Relaxed surfaces of Pd2SeI2 (I41/amd)

Miller indices refer to the conventional cell with roughly a = 7.5 Å, c = 12.2 Å. A slab's termination, or an adsorbate's site, needn't be the most stable one. Unless it was free, the lattice is the bulk crystal's, which may come from another functional.

A (103) slab (24 I, 24 Pd and 12 Se atoms), relaxed in r2SCAN with the first 30 atoms held:
60
Lattice="13.3776 0 0 4.2154 14.4152 0 0 0 25.093" pbc="T T F"
Se 9.345 7.047 10.294
Se 11.453 14.255 10.294
I 8.432 3.402 10.562
I 10.54 10.61 10.562
Pd 11.636 6.377 10.744
Pd 13.743 13.585 10.744
I 12.731 2.145 10.927
I 14.839 9.353 10.927
Se 13.926 5.708 11.195
Se 16.034 12.915 11.195
I 3.935 0.805 11.828
I 6.043 8.013 11.828
Pd 6.366 0.094 12.547
Pd 13.055 0.094 12.547
Pd 14.109 3.698 12.547
Pd 8.474 7.302 12.547
Pd 15.163 7.302 12.547
Pd 16.217 10.906 12.547
I 10.905 6.591 13.265
I 13.013 13.799 13.265
Se 0.914 1.689 13.898
Se 3.022 8.896 13.898
I 2.109 5.251 14.166
I 4.217 12.459 14.166
Pd 3.205 1.019 14.349
Pd 5.312 8.226 14.349
I 6.408 3.994 14.531
I 8.516 11.202 14.531
Se 5.495 0.349 14.799
Se 7.603 7.557 14.799
I 7.116 7.681 7.817
I 4.965 0.556 7.855
Se 6.248 3.974 8.013
I 12.322 6.106 8.192
Se 8.24 11.285 8.176
I 14.283 13.454 8.158
Pd 7.008 1.872 9
Pd 14.758 5.528 9.012
Pd 16.745 12.74 8.958
Pd 7.713 5.516 9.228
Pd 8.814 9.178 9.215
Pd 9.825 12.76 9.252
Pd 4.55 2.944 9.357
I 5.788 12.051 9.466
I 3.743 5.279 9.998
I 11.098 2.117 15.095
I 13.268 9.76 15.627
Pd 10.29 4.452 15.736
Pd 9.23 9.052 15.841
Pd 7.127 1.881 15.865
Pd 10.242 12.633 15.878
Pd 13.46 1.868 16.081
Pd 7.833 5.524 16.093
Pd 15.689 9.072 16.135
I 2.519 1.29 16.902
I 4.773 8.358 16.935
Se 10.816 10.526 16.917
Se 8.592 3.422 17.081
I 9.876 6.84 17.238
I 11.939 14.13 17.276

A (103) slab (24 I, 24 Pd and 12 Se atoms), relaxed in r2SCAN with the first 43 atoms held:
60
Lattice="13.3776 0 0 4.2154 14.4152 0 0 0 25.093" pbc="T T F"
I 4.978 0.552 6.572
I 7.117 7.688 6.568
Se 6.32 3.964 6.703
I 12.27 6.079 6.936
I 14.321 13.428 6.917
Se 8.207 11.296 6.954
Pd 7.013 1.873 7.748
Pd 14.722 5.54 7.736
Pd 16.776 12.718 7.713
Pd 4.517 2.971 7.926
Pd 7.73 5.515 7.962
Pd 8.798 9.185 7.981
Pd 9.814 12.764 8.011
I 5.809 12.034 8.3
I 3.745 5.302 8.613
Se 9.345 7.047 9.044
Se 11.453 14.255 9.044
I 8.432 3.402 9.312
I 10.54 10.61 9.312
Pd 11.636 6.377 9.494
Pd 13.743 13.585 9.494
I 12.731 2.145 9.677
I 14.839 9.353 9.677
Se 13.926 5.708 9.945
Se 16.034 12.915 9.945
I 3.935 0.805 10.578
I 6.043 8.013 10.578
Pd 6.366 0.094 11.297
Pd 13.055 0.094 11.297
Pd 14.109 3.698 11.297
Pd 8.474 7.302 11.297
Pd 15.163 7.302 11.297
Pd 16.217 10.906 11.297
I 10.905 6.591 12.015
I 13.013 13.799 12.015
Se 0.914 1.689 12.648
Se 3.022 8.896 12.648
I 2.109 5.251 12.916
I 4.217 12.459 12.916
Pd 3.205 1.019 13.099
Pd 5.312 8.226 13.099
I 6.408 3.994 13.281
I 8.516 11.202 13.281
Se 7.598 7.597 13.535
Se 5.538 0.357 13.566
I 11.1 2.132 13.892
I 13.252 9.764 14.302
Pd 10.307 4.476 14.518
Pd 7.155 1.893 14.621
Pd 9.243 9.064 14.586
Pd 10.281 12.626 14.61
Pd 13.475 1.875 14.842
Pd 7.833 5.552 14.824
Pd 15.664 9.086 14.883
Se 10.859 10.519 15.647
I 2.54 1.305 15.652
I 4.742 8.375 15.679
Se 8.584 3.46 15.839
I 9.873 6.858 15.989
I 11.985 14.122 16.006

A (103) slab with CO added as an adsorbate (1 C, 24 I, 1 O, 24 Pd and 12 Se atoms), relaxed in r2SCAN with the first 43 atoms held:
62
Lattice="13.3776 0 0 4.2154 14.4152 0 0 0 25.093" pbc="T T F"
I 4.978 0.552 6.572
I 7.117 7.688 6.568
Se 6.32 3.964 6.703
I 12.27 6.079 6.936
I 14.321 13.428 6.917
Se 8.207 11.296 6.954
Pd 7.013 1.873 7.748
Pd 14.722 5.54 7.736
Pd 16.776 12.718 7.713
Pd 4.517 2.971 7.926
Pd 7.73 5.515 7.962
Pd 8.798 9.185 7.981
Pd 9.814 12.764 8.011
I 5.809 12.034 8.3
I 3.745 5.302 8.613
Se 9.345 7.047 9.044
Se 11.453 14.255 9.044
I 8.432 3.402 9.312
I 10.54 10.61 9.312
Pd 11.636 6.377 9.494
Pd 13.743 13.585 9.494
I 12.731 2.145 9.677
I 14.839 9.353 9.677
Se 13.926 5.708 9.945
Se 16.034 12.915 9.945
I 3.935 0.805 10.578
I 6.043 8.013 10.578
Pd 6.366 0.094 11.297
Pd 13.055 0.094 11.297
Pd 14.109 3.698 11.297
Pd 8.474 7.302 11.297
Pd 15.163 7.302 11.297
Pd 16.217 10.906 11.297
I 10.905 6.591 12.015
I 13.013 13.799 12.015
Se 0.914 1.689 12.648
Se 3.022 8.896 12.648
I 2.109 5.251 12.916
I 4.217 12.459 12.916
Pd 3.205 1.019 13.099
Pd 5.312 8.226 13.099
I 6.408 3.994 13.281
I 8.516 11.202 13.281
I 11.062 2.228 13.525
Se 7.593 7.607 13.534
Se 5.539 0.363 13.571
Pd 10.222 4.54 14.211
I 13.265 9.744 14.35
Pd 7.186 1.893 14.593
Pd 9.235 9.073 14.594
Pd 10.28 12.633 14.613
Pd 7.831 5.565 14.823
Pd 13.326 1.971 14.855
Pd 15.686 9.078 14.887
I 2.426 1.356 15.611
Se 8.699 3.453 15.728
I 4.767 8.368 15.686
Se 10.841 10.529 15.663
I 9.889 6.854 15.942
I 12.013 14.126 15.983
C 12.569 2.199 16.608
O 12.131 2.321 17.645

A (103) slab (24 I, 24 Pd and 12 Se atoms), relaxed in r2SCAN with the first 43 atoms held:
60
Lattice="13.3776 0 0 4.2154 14.4152 0 0 0 25.093" pbc="T T F"
I 4.978 0.552 6.572
I 7.117 7.688 6.568
Se 6.32 3.964 6.703
I 12.27 6.079 6.936
I 14.321 13.428 6.917
Se 8.207 11.296 6.954
Pd 7.013 1.873 7.748
Pd 14.722 5.54 7.736
Pd 16.776 12.718 7.713
Pd 4.517 2.971 7.926
Pd 7.73 5.515 7.962
Pd 8.798 9.185 7.981
Pd 9.814 12.764 8.011
I 5.809 12.034 8.3
I 3.745 5.302 8.613
Se 9.345 7.047 9.044
Se 11.453 14.255 9.044
I 8.432 3.402 9.312
I 10.54 10.61 9.312
Pd 11.636 6.377 9.494
Pd 13.743 13.585 9.494
I 12.731 2.145 9.677
I 14.839 9.353 9.677
Se 13.926 5.708 9.945
Se 16.034 12.915 9.945
I 3.935 0.805 10.578
I 6.043 8.013 10.578
Pd 6.366 0.094 11.297
Pd 13.055 0.094 11.297
Pd 14.109 3.698 11.297
Pd 8.474 7.302 11.297
Pd 15.163 7.302 11.297
Pd 16.217 10.906 11.297
I 10.905 6.591 12.015
I 13.013 13.799 12.015
Se 0.914 1.689 12.648
Se 3.022 8.896 12.648
I 2.109 5.251 12.916
I 4.217 12.459 12.916
Pd 3.205 1.019 13.099
Pd 5.312 8.226 13.099
I 6.408 3.994 13.281
I 8.516 11.202 13.281
Se 7.599 7.593 13.535
Se 5.535 0.354 13.565
I 11.099 2.116 13.959
I 13.251 9.773 14.284
Pd 7.138 1.893 14.634
Pd 10.311 4.454 14.61
Pd 9.248 9.059 14.581
Pd 10.279 12.625 14.612
Pd 7.827 5.55 14.828
Pd 13.497 1.893 14.852
Pd 15.66 9.093 14.879
I 2.577 1.373 15.649
Se 10.863 10.516 15.641
I 4.738 8.382 15.679
Se 8.538 3.463 15.877
I 9.864 6.857 16.006
I 11.964 14.125 16.023

A (103) slab (24 I, 24 Pd and 12 Se atoms), relaxed in HSE06+D4 with the first 43 atoms held:
60
Lattice="13.3776 0 0 4.2154 14.4152 0 0 0 25.093" pbc="T T F"
I 4.978 0.552 6.572
I 7.117 7.688 6.568
Se 6.32 3.964 6.703
I 12.27 6.079 6.936
I 14.321 13.428 6.917
Se 8.207 11.296 6.954
Pd 7.013 1.873 7.748
Pd 14.722 5.54 7.736
Pd 16.776 12.718 7.713
Pd 4.517 2.971 7.926
Pd 7.73 5.515 7.962
Pd 8.798 9.185 7.981
Pd 9.814 12.764 8.011
I 5.809 12.034 8.3
I 3.745 5.302 8.613
Se 9.345 7.047 9.044
Se 11.453 14.255 9.044
I 8.432 3.402 9.312
I 10.54 10.61 9.312
Pd 11.636 6.377 9.494
Pd 13.743 13.585 9.494
I 12.731 2.145 9.677
I 14.839 9.353 9.677
Se 13.926 5.708 9.945
Se 16.034 12.915 9.945
I 3.935 0.805 10.578
I 6.043 8.013 10.578
Pd 6.366 0.094 11.297
Pd 13.055 0.094 11.297
Pd 14.109 3.698 11.297
Pd 8.474 7.302 11.297
Pd 15.163 7.302 11.297
Pd 16.217 10.906 11.297
I 10.905 6.591 12.015
I 13.013 13.799 12.015
Se 0.914 1.689 12.648
Se 3.022 8.896 12.648
I 2.109 5.251 12.916
I 4.217 12.459 12.916
Pd 3.205 1.019 13.099
Pd 5.312 8.226 13.099
I 6.408 3.994 13.281
I 8.516 11.202 13.281
Se 5.529 0.366 13.542
Se 7.58 7.585 13.511
I 11.077 2.061 13.708
I 13.292 9.759 14.218
Pd 10.4 4.417 14.334
Pd 7.192 1.879 14.523
Pd 9.255 9.046 14.496
Pd 10.295 12.627 14.528
Pd 13.399 1.853 14.792
Pd 7.882 5.527 14.75
Pd 15.667 9.088 14.875
Se 10.905 10.497 15.487
I 2.459 1.337 15.593
I 4.754 8.394 15.643
Se 8.703 3.428 15.674
I 9.931 6.819 15.823
I 12.073 14.099 15.823
